Relaxed surfaces of Hf5N2 (C2/c)

Miller indices refer to the conventional cell with roughly a = 14.0 Å, b = 5.4 Å, c = 6.0 Å, beta = 104.5°. A slab's termination, or an adsorbate's site, needn't be the most stable one. Unless it was free, the lattice is the bulk crystal's, which may come from another functional.

A (510) slab (50 Hf and 20 N atoms), relaxed in LDA:
70
Lattice="6.0044 0 0 -1.7485 15.1115 0 0 0 27.1241" pbc="T T F"
N 1.279 1.455 8.523
Hf 0.37 3.378 8.544
N 3.791 10.606 8.633
Hf 5.41 0.392 8.66
Hf 0.974 6.512 8.718
Hf 1.957 9.43 8.656
Hf 2.737 12.477 8.67
N 4.533 4.018 8.832
Hf 3.183 2.498 8.962
Hf 3.926 5.915 8.984
Hf 4.963 8.819 8.975
Hf -0.33 11.7 9.011
Hf 0.629 14.779 8.996
N 2.509 14.215 9.931
N 0.792 8.197 10.003
Hf 1.03 1.662 10.925
Hf 1.886 4.654 10.947
Hf 4.397 13.665 10.906
Hf 2.647 7.672 11.049
Hf 3.627 10.643 10.975
N 3.793 5.784 11.128
Hf 4.983 3.943 11.208
N -0.489 11.778 11.158
Hf 4.025 0.798 11.335
Hf 0.626 9.901 11.343
Hf 1.383 12.91 11.282
Hf -0.354 6.953 11.401
N 0.778 3.34 12.352
N 2.485 9.408 12.397
Hf -0.741 11.928 13.329
Hf 2.652 2.83 13.395
Hf 3.637 5.785 13.356
Hf 4.355 8.84 13.391
Hf 0.175 14.91 13.37
N 3.791 0.959 13.522
N -0.525 6.942 13.602
Hf 0.615 5.071 13.729
Hf 3.167 14.173 13.734
Hf 5.634 2.117 13.768
Hf 1.343 8.103 13.754
Hf 2.259 11.085 13.795
N -0.967 13.605 14.727
N 2.489 4.561 14.772
Hf 3.621 0.949 15.723
Hf -0.758 7.104 15.789
Hf 0.135 10.103 15.842
Hf 0.892 13.112 15.781
Hf 4.288 3.958 15.916
N 5.478 2.117 15.996
N 2.007 11.234 15.967
Hf 0.619 0.229 16.075
Hf 3.896 12.37 16.149
Hf 1.38 3.247 16.177
Hf 2.236 6.239 16.199
Hf 3.125 9.348 16.218
N 0.726 14.815 17.121
N -0.991 8.798 17.193
Hf 5.345 1.987 18.14
Hf 0.889 8.234 18.128
Hf 1.848 11.313 18.113
Hf 2.56 14.193 18.149
Hf 0.084 5.403 18.162
N 4.738 3.883 18.293
Hf 2.292 1.389 18.406
Hf 3.861 7.509 18.464
Hf -1.219 10.536 18.454
N 3.732 12.407 18.491
Hf -0.439 13.583 18.468
Hf 2.897 4.523 18.58
N 1.988 6.447 18.601

A (510) slab (50 Hf and 20 N atoms), relaxed in LDA with the first 28 atoms held:
70
Lattice="6.0044 0 0 -1.7485 15.1115 0 0 0 26.1189" pbc="T T F"
N 4.223 13.62 11.335
N 2.541 7.552 11.358
Hf 2.755 1.031 12.348
Hf -0.627 10.025 12.34
Hf 3.68 4.003 12.397
Hf 4.388 7.038 12.411
Hf 0.082 13.051 12.358
N -0.461 5.163 12.555
N 1.22 11.176 12.559
Hf 2.376 9.301 12.703
Hf 3.084 12.336 12.716
Hf 5.757 0.197 12.766
Hf 0.677 3.288 12.755
Hf 1.386 6.314 12.773
N 2.541 2.719 13.779
N 4.223 8.787 13.755
Hf 4.388 2.206 14.831
Hf 5.378 5.193 14.76
Hf 0.082 8.218 14.779
Hf 1.006 11.309 14.768
Hf 1.931 14.282 14.818
N 5.543 0.331 14.975
N 1.22 6.343 14.979
Hf 2.376 4.468 15.123
Hf 3.084 7.503 15.137
Hf 1.386 1.481 15.194
Hf 4.009 10.476 15.186
Hf -1.071 13.567 15.175
Hf 1.1 4.673 7.641
N 2.964 5.813 7.588
Hf 1.903 7.672 7.621
Hf 2.714 10.705 7.622
Hf 3.673 13.679 7.625
N -0.484 14.832 7.623
Hf 0.208 1.612 7.669
Hf 3.142 0.813 7.995
Hf 4.096 3.976 7.99
Hf 4.887 6.826 7.973
Hf -0.243 9.956 7.971
Hf 0.662 12.998 7.969
N -0.031 3.365 8.911
N 2.534 12.4 8.954
Hf 1.864 2.801 9.908
Hf 2.766 5.902 9.929
Hf 3.657 8.85 9.941
Hf 4.408 11.867 9.981
Hf -0.64 14.877 9.959
N -0.459 9.985 10.133
N 2.989 0.902 10.151
Hf 4.851 2.042 10.257
Hf -0.252 5.042 10.348
Hf 0.683 8.12 10.323
Hf 2.357 14.116 10.304
Hf 1.398 11.141 10.355
N 4.241 3.932 16.155
N 0.801 13.006 16.21
Hf 5.402 0.404 17.176
Hf 0.097 3.337 17.172
Hf 1.1 6.303 17.161
Hf 1.849 9.541 17.164
Hf 2.645 12.478 17.216
Hf 4.046 5.615 17.443
Hf -0.401 11.687 17.425
Hf 3.084 2.696 17.482
Hf 0.539 14.712 17.534
N 1.269 1.521 17.554
Hf 4.683 8.702 17.564
N 3.756 10.626 17.569
N 0.547 8.118 17.795
N 2.391 14.285 18.164

A (22-1) slab (50 Hf and 20 N atoms), relaxed in LDA:
70
Lattice="7.4932 0 0 -2.7419 12.2821 0 0 0 26.9634" pbc="T T F"
Hf 2.689 11.59 8.543
N 5.448 1.459 8.582
Hf 3.322 1.679 8.569
N 3.364 3.784 8.592
Hf 1.213 4.104 8.624
Hf -0.94 6.518 8.596
Hf 4.546 8.909 8.608
N 1.148 10.349 8.677
Hf 1.481 8.371 8.915
Hf -0.734 11.048 8.91
Hf 0.116 1.324 9.049
Hf 5.574 3.6 9.004
Hf 3.606 5.953 8.96
N -0.401 4.904 9.881
N 5.063 7.303 9.908
Hf 5.242 1.23 10.939
Hf 3.219 3.6 10.893
Hf 1.11 6.172 10.853
Hf -0.925 8.613 10.892
Hf 4.539 11.08 10.929
N 1.297 8.399 11.047
N -0.731 10.803 11.03
Hf 3.483 8.092 11.241
Hf 1.469 10.591 11.175
Hf 2.213 0.719 11.317
Hf 0.145 3.316 11.324
Hf 5.599 5.709 11.298
N 3.714 2.01 12.327
N 2.966 11.838 12.274
Hf 7.236 0.872 13.248
Hf 5.246 3.312 13.249
Hf -0.879 10.625 13.247
Hf 3.164 5.765 13.313
Hf 1.079 8.219 13.266
N -0.061 3.071 13.5
N 5.361 5.506 13.463
Hf 4.221 0.359 13.697
Hf 2.136 2.812 13.65
Hf 0.054 5.265 13.715
Hf 5.556 7.706 13.715
Hf 3.437 10.235 13.717
N 1.585 6.567 14.637
N -0.408 9.021 14.69
Hf 5.155 5.262 15.639
Hf 3.086 7.858 15.646
Hf 1.816 0.485 15.722
Hf -0.3 2.868 15.665
Hf 1.089 10.269 15.789
N 4.002 0.178 15.917
N 3.288 10.056 15.933
Hf 0.058 7.348 16.024
Hf -1.982 9.78 16.034
Hf 4.19 2.406 16.111
Hf 2.08 4.977 16.071
Hf 3.482 12.247 16.072
N 0.236 1.274 17.055
N 5.701 3.674 17.083
Hf 5.183 7.253 17.914
Hf 3.818 0.207 18.048
Hf 1.693 2.625 18.003
Hf -0.275 4.977 17.96
Hf 3.291 9.811 18.054
Hf 4.086 4.473 18.339
N 1.41 10.511 18.286
Hf 6.239 2.059 18.367
N 1.936 4.793 18.372
Hf 1.977 6.898 18.394
N -0.148 7.118 18.381
Hf -0.131 9.269 18.421
Hf -1.989 11.951 18.356

A (112) slab (50 Hf and 20 N atoms), relaxed in LDA:
70
Lattice="7.4932 0 0 -2.4973 12.1104 0 0 0 27.1064" pbc="T T F"
N 1.344 4.876 8.232
N 1.403 0.857 8.547
Hf 2.81 6.147 8.546
Hf 6.741 1.174 8.605
N 4.911 5.776 8.568
Hf 0.704 8.525 8.64
Hf 4.704 3.61 8.704
Hf -1.275 10.861 8.662
Hf 1.647 2.993 8.917
Hf 3.593 0.706 8.986
Hf -0.46 5.498 8.951
Hf 5.247 7.925 8.973
Hf 3.172 10.35 9.013
N 5.187 1.908 9.925
N -0.797 9.222 9.97
Hf 1.232 0.814 10.925
Hf 4.782 5.679 10.943
Hf 0.785 10.443 10.927
Hf 6.694 3.158 10.952
Hf 2.74 8.026 10.97
N -0.487 5.332 11.092
N 3.004 10.213 11.15
Hf 5.724 0.293 11.299
Hf 1.696 5.154 11.326
Hf -0.313 7.525 11.266
Hf 3.688 2.64 11.377
Hf 5.168 9.923 11.362
N 3.242 6.356 12.347
N -0.258 1.534 12.359
Hf 1.321 2.75 13.326
Hf -0.701 5.249 13.304
Hf 2.833 10.095 13.332
Hf 3.288 0.359 13.427
Hf 4.755 7.589 13.405
N 5.017 9.77 13.536
N 3.514 2.543 13.57
Hf 3.776 4.724 13.701
Hf -2.25 11.954 13.679
Hf 5.697 2.218 13.774
Hf 1.738 7.064 13.802
Hf -0.283 9.563 13.781
N 1.296 10.779 14.747
N 5.288 5.957 14.759
Hf 3.362 2.39 15.745
Hf 4.842 9.673 15.729
Hf 1.35 4.788 15.84
Hf -0.658 7.159 15.78
Hf 2.806 12.02 15.807
N 5.527 2.1 15.956
N 1.524 6.981 16.015
Hf 5.79 4.287 16.137
Hf 0.253 1.87 16.18
Hf 3.748 6.634 16.163
Hf 1.837 9.155 16.154
Hf -0.195 11.499 16.182
N 1.834 3.091 17.137
N 3.344 10.406 17.181
Hf 5.359 1.963 18.093
Hf 3.284 4.388 18.133
Hf 4.938 11.607 18.121
Hf 1.497 6.815 18.155
Hf -0.609 9.32 18.189
Hf 2.312 1.452 18.445
Hf 3.826 8.703 18.402
Hf 0.333 3.788 18.466
N 3.619 6.537 18.538
Hf 1.79 11.139 18.501
Hf 5.721 6.166 18.56
N -0.365 11.456 18.56
N -0.306 7.437 18.874

A (100) slab (20 Hf and 8 N atoms), relaxed in LDA:
28
Lattice="5.4047 0 0 0 6.0044 0 0 0 27.2586" pbc="T T F"
Hf 0.347 2.375 7.721
Hf 5.058 5.377 7.721
N 4.048 1.2 8.165
N 1.357 4.202 8.165
Hf 2.275 0.137 8.801
Hf 3.129 3.139 8.801
Hf 4.943 1.02 10.284
Hf 0.462 4.022 10.284
Hf 2.296 1.933 11.599
Hf 3.109 4.936 11.599
N 4.054 0.8 12.285
N 1.351 3.802 12.285
Hf 5.007 2.639 12.99
Hf 0.398 5.641 12.99
Hf 3.1 0.628 14.269
Hf 2.304 3.63 14.269
N 4.053 2.466 14.974
N 1.351 5.469 14.974
Hf 0.407 1.333 15.659
Hf 4.998 4.335 15.659
Hf 3.164 2.247 16.974
Hf 2.241 5.249 16.974
Hf 4.978 0.127 18.457
Hf 0.427 3.129 18.457
N 4.059 2.067 19.094
N 1.346 5.069 19.094
Hf 2.356 0.892 19.537
Hf 3.049 3.894 19.537
